Relaxed point defects in MgB9N (R-3m)

Each is one defect in a periodic cell, named by the atoms that it adds and removes. Nearby atoms may have rearranged, and its site needn't be the most stable one. Unless it was free, the lattice is the bulk crystal's, which may come from another functional.

One interstitial Br atom (B72BrMg8N8, charge -1), loosely relaxed in r2SCAN:
89
Lattice="-5.4778 -3.1626 6.6623 0 6.3252 6.6623 -5.4778 3.1626 -6.6623" pbc="T T T"
B -4.558 2.669 -5.367
B -6.295 2.668 -5.255
B -5.428 4.181 -5.349
B -7.336 2.082 -4.055
B -3.593 2.195 -4.13
B -5.376 5.259 -4.092
Mg -5.558 3.2 -2.791
N -5.487 3.15 -0.708
B -5.501 1.681 -0.351
B -6.765 3.9 -0.357
B -4.193 3.89 -0.384
B -9.488 0.832 0.267
B -6.95 0.83 0.271
B -4.061 0.832 0.338
B -1.419 0.829 0.337
B -8.219 3.054 0.269
B -2.741 3.05 0.272
B -6.757 5.555 0.313
B -4.188 5.559 0.264
B -5.437 7.783 0.329
N -8.219 1.573 0.582
N -2.74 1.556 0.637
N -5.465 6.301 0.647
B -6.403 -0.492 1.304
B -5.534 1.022 1.32
B -9.088 4.192 1.315
B -7.345 4.19 1.314
B -3.678 4.189 1.264
B -1.8 4.185 1.261
B -2.741 5.777 1.283
B -4.665 -0.492 1.413
B -8.217 5.712 1.364
B -7.369 -0.975 2.536
B -4.736 3.589 2.512
B -0.736 3.575 2.51
B -2.745 7.004 2.523
B -3.613 -1.083 2.606
B -5.567 2.109 2.572
B -9.985 3.589 2.574
B -6.444 3.594 2.575
B -8.215 6.894 2.582
Mg -8.214 1.633 2.659
Mg -5.135 6.029 2.7
Mg -2.738 1.909 2.762
Br -2.724 4.502 3.763
Mg -5.374 0.026 3.871
Mg -8.226 4.755 3.853
B -2.737 -0.581 4.035
B -8.223 -0.45 3.966
B -9.974 2.598 3.984
B -6.45 2.611 3.986
B -4.714 2.61 4.024
B -0.753 2.599 4.024
B -5.535 4.082 4.025
B -7.347 7.386 4.02
B -3.654 7.58 3.953
Mg -2.746 6.156 5.13
B -8.214 0.567 5.266
B -2.737 0.562 5.277
B -9.081 2.07 5.266
B -7.35 2.068 5.261
B -3.644 2.094 5.283
B -1.827 2.089 5.282
B -5.478 5.26 5.286
B -6.386 6.814 5.273
B -4.679 6.889 5.267
N -5.467 -0.013 5.955
N -8.218 4.726 5.952
B -5.454 -1.485 6.306
B -6.761 0.728 6.273
B -4.188 0.736 6.305
B -8.215 3.238 6.288
B -9.497 5.468 6.29
B -6.941 5.466 6.296
B -2.738 3.233 6.403
N -2.743 4.722 6.452
B -4.071 5.405 6.544
B -1.416 5.404 6.542
B -6.767 2.396 6.924
B -4.199 2.391 6.981
B -5.527 4.619 7.001
N -5.493 3.136 7.317
Mg -5.916 2.821 9.355
B -7.314 4.417 10.616
B -5.414 0.908 10.687
B -3.609 4.223 10.679
B -5.476 2.096 11.94
B -6.282 3.723 11.926
B -4.57 3.652 11.929

One interstitial Br atom (B72BrMg8N8, charge +1), loosely relaxed in r2SCAN:
89
Lattice="-5.4778 -3.1626 6.6623 0 6.3252 6.6623 -5.4778 3.1626 -6.6623" pbc="T T T"
B -6.352 2.625 -5.361
B -5.482 4.162 -5.368
B -7.348 2.066 -4.105
B -5.532 5.349 -4.104
Br -3.848 3.424 -3.328
Mg -6.118 3.378 -2.492
N -5.462 3.167 -0.575
B -5.468 1.678 -0.315
B -6.752 3.905 -0.276
B -4.167 3.902 -0.277
B -5.52 7.779 0.191
B -9.512 0.817 0.257
B -6.936 0.826 0.305
B -4.018 0.843 0.318
B -1.456 0.829 0.299
B -8.225 3.054 0.272
B -6.76 5.581 0.313
B -4.182 5.583 0.331
B -2.71 3.075 0.421
N -8.229 1.566 0.574
N -5.484 6.317 0.611
N -2.729 1.572 0.666
B -4.615 8.856 1.133
B -6.35 -0.53 1.345
B -4.589 -0.509 1.333
B -9.106 4.233 1.344
B -8.22 5.766 1.344
B -5.489 1.015 1.357
B -7.338 4.24 1.359
B -3.615 4.241 1.393
B -1.849 4.266 1.412
B -2.735 5.763 1.365
B -3.591 8.172 2.222
Mg -8.107 2.204 2.505
B -7.284 -1.206 2.557
B -3.617 -1.076 2.573
B -5.482 2.167 2.61
B -10.089 3.653 2.602
B -6.329 3.693 2.629
B -4.608 3.677 2.625
B -0.875 3.709 2.627
B -8.227 6.91 2.582
Mg -2.886 1.625 2.701
Mg -5.462 6.427 2.697
B -2.74 6.825 2.659
Mg -5.573 0.041 3.947
Mg -2.724 4.691 3.923
Mg -8.191 4.885 3.937
B -2.783 -0.58 4.019
B -0.858 2.652 4.043
B -7.356 7.415 4.036
B -10.083 2.722 4.083
B -6.333 2.654 4.088
B -4.611 2.672 4.063
B -5.477 4.176 4.07
B -3.525 7.28 4.103
B -7.999 -0.698 4.396
B -2.748 0.563 5.295
B -9.078 2.086 5.349
B -7.313 2.075 5.345
B -3.623 2.093 5.305
B -1.854 2.092 5.306
B -5.48 5.303 5.308
B -6.356 6.844 5.292
B -4.589 6.824 5.305
B -8.091 0.523 5.5
N -5.468 0.002 6.034
N -8.213 4.732 5.974
N -2.754 4.732 5.991
B -9.525 5.468 6.212
B -5.484 -1.492 6.314
B -4.193 0.737 6.337
B -8.208 3.259 6.348
B -2.74 3.26 6.337
B -6.936 5.481 6.328
B -4.024 5.484 6.329
B -1.477 5.476 6.297
B -6.715 0.767 6.452
B -6.745 2.438 7.014
B -4.194 2.421 6.974
B -5.473 4.646 6.973
N -5.461 3.171 7.315
Mg -5.452 3.143 9.383
B -7.29 4.189 10.65
B -5.518 1.03 10.679
B -3.623 4.247 10.679
B -5.511 2.152 11.893
B -6.365 3.667 11.943
B -4.608 3.671 11.909

One interstitial Br atom (B72BrMg8N8, charge +3), loosely relaxed in r2SCAN:
89
Lattice="-5.4778 -3.1626 6.6623 0 6.3252 6.6623 -5.4778 3.1626 -6.6623" pbc="T T T"
B -5.544 4.169 -5.392
B -6.387 2.637 -5.281
B -4.6 2.627 -5.297
B -3.614 2.009 -4.043
B -7.375 2.062 -4.038
Br -4.426 4.459 -3.298
Mg -5.634 2.468 -2.463
B -4.726 6.099 -2.185
N -5.496 3.143 -0.548
B -6.779 3.894 -0.275
B -5.485 1.657 -0.244
B -4.219 3.872 -0.238
B -9.503 0.823 0.306
B -6.951 0.812 0.309
B -1.525 0.805 0.313
B -8.241 3.05 0.344
B -4.04 0.816 0.359
B -2.767 3.041 0.369
B -6.786 5.567 0.359
B -4.238 5.569 0.41
B -5.506 7.793 0.356
N -8.232 1.563 0.619
N -2.766 1.562 0.68
N -5.502 6.318 0.691
B -6.377 -0.54 1.384
B -4.609 -0.539 1.387
B -5.482 0.991 1.393
B -9.124 4.238 1.381
B -7.359 4.212 1.4
B -3.643 4.213 1.409
B -1.89 4.218 1.371
B -8.234 5.755 1.382
B -2.748 5.756 1.394
B -0.218 2.379 2.245
Mg -7.582 1.345 2.534
B -3.62 -1.108 2.631
B -6.359 3.636 2.647
B -8.238 6.878 2.623
B -2.724 6.853 2.64
B -7.354 -1.104 2.652
B -5.446 2.145 2.653
B -4.618 3.648 2.651
B -1.012 3.739 2.721
Mg -5.574 6.147 2.735
Mg -2.746 1.544 2.785
Mg -8.219 4.716 3.943
Mg -5.313 -0.02 3.994
Mg -2.891 4.781 4.009
B -8.188 -0.634 4.11
B -2.75 -0.605 4.085
B -6.355 2.649 4.106
B -4.616 2.641 4.104
B -5.489 4.137 4.1
B -7.393 7.346 4.075
B -3.626 7.374 4.076
B -0.984 2.828 4.16
B -2.746 0.547 5.331
B -7.346 2.08 5.348
B -3.644 2.078 5.347
B -5.485 5.277 5.343
B -6.374 6.797 5.335
B -4.601 6.808 5.345
B -8.23 0.526 5.366
B -1.884 2.09 5.351
B -9.093 2.113 5.458
N -5.498 -0.007 6.038
N -8.229 4.734 6.049
N -2.76 4.723 6.064
B -5.485 -1.477 6.318
B -6.775 0.733 6.375
B -4.207 0.731 6.372
B -2.759 3.249 6.382
B -8.192 3.282 6.415
B -9.508 5.476 6.361
B -6.944 5.463 6.369
B -4.036 5.464 6.387
B -1.486 5.451 6.38
B -6.758 2.407 7.011
B -4.212 2.41 7.009
B -5.494 4.622 7.006
N -5.491 3.145 7.326
B -4.735 0.66 9.236
Mg -5.474 3.289 9.382
B -5.51 1.139 10.675
B -7.352 4.177 10.747
B -3.631 4.219 10.74
B -5.487 2.14 12.023
B -6.391 3.652 11.995
B -4.608 3.657 11.983

One interstitial Br atom (B72BrMg8N8, charge +5), loosely relaxed in r2SCAN:
89
Lattice="-5.4778 -3.1626 6.6623 0 6.3252 6.6623 -5.4778 3.1626 -6.6623" pbc="T T T"
B -5.474 3.939 -5.39
B -6.38 2.515 -5.289
B -7.352 2.011 -4.021
B -3.603 1.988 -4.034
Br -5.11 4.507 -3.547
Mg -5.523 2.404 -2.419
N -5.489 3.123 -0.523
B -6.764 3.862 -0.265
B -4.225 3.875 -0.255
B -5.479 1.642 -0.201
B -9.47 0.748 0.34
B -5.486 7.729 0.318
B -6.941 0.793 0.369
B -4.021 0.801 0.384
B -1.494 0.762 0.381
B -8.218 3.008 0.371
B -2.789 3.019 0.354
B -6.766 5.541 0.352
B -4.191 5.553 0.413
N -8.234 1.534 0.691
N -2.736 1.552 0.716
N -5.488 6.265 0.65
B -4.572 8.82 1.343
B -6.365 -0.556 1.412
B -4.593 -0.555 1.409
B -5.479 0.971 1.429
B -9.097 4.233 1.372
B -7.326 4.199 1.405
B -3.643 4.201 1.415
B -1.896 4.242 1.359
B -8.217 5.748 1.395
B -2.73 5.761 1.419
B -8.239 6.856 2.648
B -7.346 -1.117 2.67
B -3.606 -1.125 2.651
Mg -7.769 1.326 2.685
B -5.472 2.119 2.674
B -6.345 3.624 2.65
B -4.611 3.625 2.661
B -0.941 3.784 2.663
Mg -5.518 6.202 2.699
B -2.695 6.851 2.683
Mg -2.964 1.452 2.782
Mg -5.389 -0.079 4.011
Mg -8.017 4.812 3.994
Mg -2.981 4.87 4.019
B -8.233 -0.615 4.095
B -2.732 -0.629 4.093
B -6.352 2.647 4.112
B -4.625 2.633 4.117
B -0.934 2.758 4.112
B -5.479 4.138 4.107
B -7.376 7.334 4.104
B -3.603 7.36 4.105
B -10.14 2.977 4.49
B -8.279 0.541 5.321
B -2.732 0.509 5.331
B -7.346 2.088 5.338
B -3.639 2.058 5.338
B -1.869 2.051 5.336
B -9.097 2.124 5.433
B -5.478 5.273 5.36
B -6.371 6.792 5.375
B -4.59 6.799 5.375
N -8.208 4.71 6.044
N -2.75 4.702 6.052
B -6.864 0.744 6.339
B -9.492 5.423 6.348
B -5.478 -1.588 6.436
N -5.499 -0.037 6.412
B -4.13 0.736 6.374
B -2.733 3.237 6.372
B -8.212 3.261 6.418
B -6.938 5.449 6.4
B -1.472 5.421 6.371
B -4.02 5.45 6.402
B -4.191 2.436 7.001
B -6.761 2.455 7.007
B -5.482 4.622 7.016
N -5.476 3.143 7.336
B -5.669 0.471 7.821
B -4.72 0.752 9.242
Mg -5.517 3.444 9.396
B -5.528 1.121 10.665
B -7.348 4.223 10.798
B -3.622 4.208 10.765
B -5.487 2.131 12.01
B -4.601 3.649 12.004
B -6.378 3.659 12.033

One interstitial Br atom (B72BrMg8N8, atomic moments summing to 0.7 μB), loosely relaxed in r2SCAN:
89
Lattice="-5.4778 -3.1626 6.6623 0 6.3252 6.6623 -5.4778 3.1626 -6.6623" pbc="T T T"
B -6.35 2.684 -5.294
B -4.592 2.678 -5.334
B -5.461 4.213 -5.322
B -3.609 2.138 -4.094
B -5.445 5.34 -4.064
B -7.343 2.062 -4.049
Mg -5.462 3.266 -2.754
B -6.209 5.774 -2.552
N -5.476 3.169 -0.681
B -4.198 3.94 -0.375
B -5.473 1.696 -0.341
B -6.757 3.894 -0.299
B -9.504 0.848 0.291
B -6.932 0.846 0.297
B -4.031 0.869 0.299
B -1.447 0.866 0.306
B -8.218 3.053 0.309
B -2.74 3.11 0.285
B -6.756 5.566 0.338
B -4.2 5.611 0.27
B -5.478 7.819 0.319
N -8.218 1.574 0.62
N -2.74 1.616 0.584
N -5.481 6.341 0.647
B -6.364 -0.484 1.336
B -5.495 1.051 1.342
B -3.685 4.278 1.258
B -2.737 5.78 1.322
B -4.605 -0.478 1.366
B -9.078 4.215 1.361
B -7.344 4.217 1.355
B -8.216 5.746 1.366
Mg -2.767 1.144 2.547
B -4.746 3.717 2.51
B -3.617 -1.103 2.616
B -7.35 -1.024 2.571
B -5.508 2.176 2.602
B -9.956 3.631 2.621
B -6.462 3.639 2.615
B -8.219 6.882 2.609
B -2.739 6.965 2.553
Mg -8.223 1.707 2.694
Mg -5.505 6.238 2.715
Br -2.716 3.419 3.416
Mg -5.498 0.095 3.91
Mg -8.211 4.623 3.924
B -8.22 -0.499 4.008
B -9.968 2.697 4.016
B -6.473 2.699 4.008
B -5.52 4.157 4.036
B -3.626 7.508 4.017
B -2.741 -0.609 4.084
B -4.75 2.609 4.113
B -7.346 7.388 4.051
Mg -2.759 5.506 4.378
B -8.219 0.599 5.272
B -2.74 0.568 5.309
B -9.089 2.125 5.279
B -7.357 2.126 5.269
B -5.472 5.298 5.295
B -6.354 6.834 5.294
B -4.59 6.85 5.291
B -3.687 2.059 5.366
B -1.797 2.058 5.363
N -5.479 0.008 5.982
N -8.218 4.771 5.996
N -2.741 4.729 6.187
B -5.482 -1.466 6.322
B -6.76 0.781 6.277
B -8.216 3.29 6.327
B -9.506 5.501 6.322
B -6.931 5.498 6.329
B -4.197 0.728 6.37
B -2.738 3.232 6.381
B -4.032 5.487 6.396
B -1.449 5.484 6.398
B -6.758 2.453 6.921
B -4.199 2.4 7.007
B -5.482 4.656 6.983
N -5.476 3.177 7.306
B -7.256 1.117 7.911
B -6.191 0.561 9.152
Mg -5.473 3.068 9.377
B -5.432 0.996 10.693
B -3.615 4.224 10.713
B -7.335 4.343 10.68
B -5.486 2.136 11.953
B -6.374 3.687 11.956
B -4.607 3.672 11.952

One interstitial Br atom (B72BrMg8N8, charge +2, atomic moments summing to 0.8 μB), loosely relaxed in r2SCAN:
89
Lattice="-5.4778 -3.1626 6.6623 0 6.3252 6.6623 -5.4778 3.1626 -6.6623" pbc="T T T"
B -6.393 2.646 -5.302
B -4.618 2.634 -5.312
B -3.622 2.007 -4.052
B -7.377 2.069 -4.051
Br -4.418 4.456 -3.3
Mg -5.623 2.481 -2.463
N -5.489 3.152 -0.546
B -6.777 3.896 -0.275
B -5.487 1.666 -0.24
B -4.209 3.892 -0.236
B -9.524 0.824 0.303
B -6.957 0.817 0.308
B -1.522 0.803 0.273
B -8.243 3.05 0.342
B -5.504 7.794 0.347
B -4.041 0.823 0.358
B -2.76 3.049 0.37
B -6.781 5.569 0.361
B -4.212 5.579 0.441
N -8.243 1.562 0.614
N -2.766 1.563 0.667
N -5.501 6.32 0.701
B -0.103 1.024 1.217
B -6.381 -0.534 1.383
B -4.612 -0.533 1.386
B -5.488 0.996 1.396
B -9.126 4.235 1.379
B -7.361 4.21 1.399
B -3.638 4.217 1.423
B -1.883 4.219 1.391
B -2.736 5.746 1.428
B -8.234 5.754 1.379
B -0.215 2.333 2.249
Mg -7.603 1.342 2.534
B -3.622 -1.106 2.627
B -8.237 6.878 2.618
B -7.366 -1.094 2.65
B -5.451 2.147 2.661
B -6.36 3.639 2.65
B -4.616 3.648 2.662
B -0.987 3.712 2.716
Mg -5.563 6.157 2.742
B -2.72 6.858 2.656
Mg -2.707 1.544 2.762
Mg -5.328 -0.032 3.986
Mg -8.239 4.677 3.965
Mg -2.848 4.777 3.985
B -8.184 -0.628 4.121
B -2.751 -0.604 4.08
B -4.617 2.642 4.109
B -6.361 2.655 4.118
B -5.489 4.14 4.104
B -7.391 7.351 4.067
B -3.628 7.389 4.08
B -0.97 2.811 4.157
B -10.165 2.911 4.475
B -2.744 0.548 5.33
B -3.643 2.076 5.349
B -5.489 5.283 5.344
B -6.375 6.806 5.334
B -4.605 6.816 5.347
B -8.229 0.547 5.38
B -7.352 2.09 5.369
B -1.883 2.091 5.351
B -9.09 2.157 5.51
N -5.502 -0.006 6.027
N -2.767 4.723 6.048
N -8.228 4.735 6.063
B -5.505 -1.493 6.287
B -6.778 0.733 6.382
B -4.211 0.727 6.368
B -2.76 3.248 6.378
B -9.518 5.473 6.36
B -6.949 5.468 6.372
B -4.039 5.468 6.383
B -1.488 5.452 6.358
B -8.192 3.278 6.457
B -6.757 2.409 7.034
B -4.212 2.41 7.013
B -5.496 4.627 7.01
N -5.486 3.153 7.344
B -4.727 0.641 9.237
Mg -5.492 3.248 9.407
B -5.499 1.105 10.678
B -7.358 4.178 10.734
B -3.631 4.216 10.729
B -5.492 2.134 12.002
B -6.388 3.637 11.963
B -4.613 3.653 11.968

One interstitial Br atom (B72BrMg8N8, charge +4, atomic moments summing to 0.6 μB), loosely relaxed in r2SCAN:
89
Lattice="-5.4778 -3.1626 6.6623 0 6.3252 6.6623 -5.4778 3.1626 -6.6623" pbc="T T T"
B -5.457 3.949 -5.371
B -6.375 2.526 -5.277
B -7.355 2.019 -4.013
B -3.597 1.965 -4.043
Br -4.934 4.438 -3.536
Mg -5.558 2.406 -2.409
N -5.497 3.129 -0.519
B -6.773 3.869 -0.259
B -4.225 3.886 -0.273
B -5.481 1.647 -0.2
B -9.47 0.747 0.329
B -2.791 3.03 0.344
B -5.492 7.733 0.314
B -6.944 0.796 0.367
B -4.024 0.808 0.39
B -1.492 0.776 0.402
B -8.223 3.018 0.38
B -6.776 5.547 0.361
B -4.197 5.56 0.384
N -8.237 1.536 0.687
N -2.743 1.561 0.72
N -5.493 6.269 0.651
B -1.895 4.244 1.349
B -4.565 8.811 1.331
B -6.37 -0.554 1.41
B -4.599 -0.549 1.409
B -5.484 0.975 1.429
B -7.342 4.203 1.415
B -3.644 4.211 1.402
B -9.121 4.255 1.388
B -8.228 5.76 1.398
B -2.736 5.763 1.401
B -3.609 -1.118 2.647
B -7.343 -1.122 2.67
Mg -7.756 1.324 2.681
B -5.467 2.127 2.671
B -6.346 3.63 2.655
B -4.608 3.635 2.656
B -0.993 3.684 2.67
Mg -5.49 6.187 2.703
B -2.68 6.834 2.682
B -8.243 6.863 2.653
Mg -2.837 1.538 2.805
Mg -5.363 -0.076 3.983
Mg -8.075 4.77 3.967
Mg -2.898 4.852 4.017
B -8.218 -0.628 4.095
B -2.74 -0.619 4.096
B -6.344 2.649 4.113
B -4.616 2.639 4.11
B -1.014 2.786 4.116
B -5.476 4.142 4.109
B -7.387 7.334 4.107
B -3.606 7.363 4.103
B -10.107 2.925 4.276
B -8.272 0.541 5.314
B -2.742 0.515 5.344
B -7.347 2.084 5.333
B -3.644 2.066 5.348
B -9.11 2.14 5.393
B -1.878 2.062 5.354
B -5.479 5.277 5.361
B -6.375 6.794 5.374
B -4.593 6.804 5.376
N -8.212 4.714 6.025
N -2.755 4.716 6.063
B -6.866 0.746 6.349
B -9.501 5.423 6.33
B -5.478 -1.579 6.449
N -5.501 -0.03 6.442
B -4.139 0.747 6.393
B -2.739 3.248 6.381
B -8.221 3.26 6.396
B -1.476 5.436 6.388
B -6.944 5.451 6.393
B -4.026 5.459 6.405
B -4.195 2.447 7.006
B -6.773 2.454 7.005
B -5.488 4.625 7.02
N -5.485 3.147 7.338
B -5.628 0.429 7.882
B -4.706 0.719 9.317
Mg -5.503 3.335 9.418
B -5.611 1.12 10.681
B -7.346 4.205 10.797
B -3.632 4.218 10.764
B -5.507 2.14 12.008
B -4.609 3.656 12.004
B -6.382 3.668 12.05
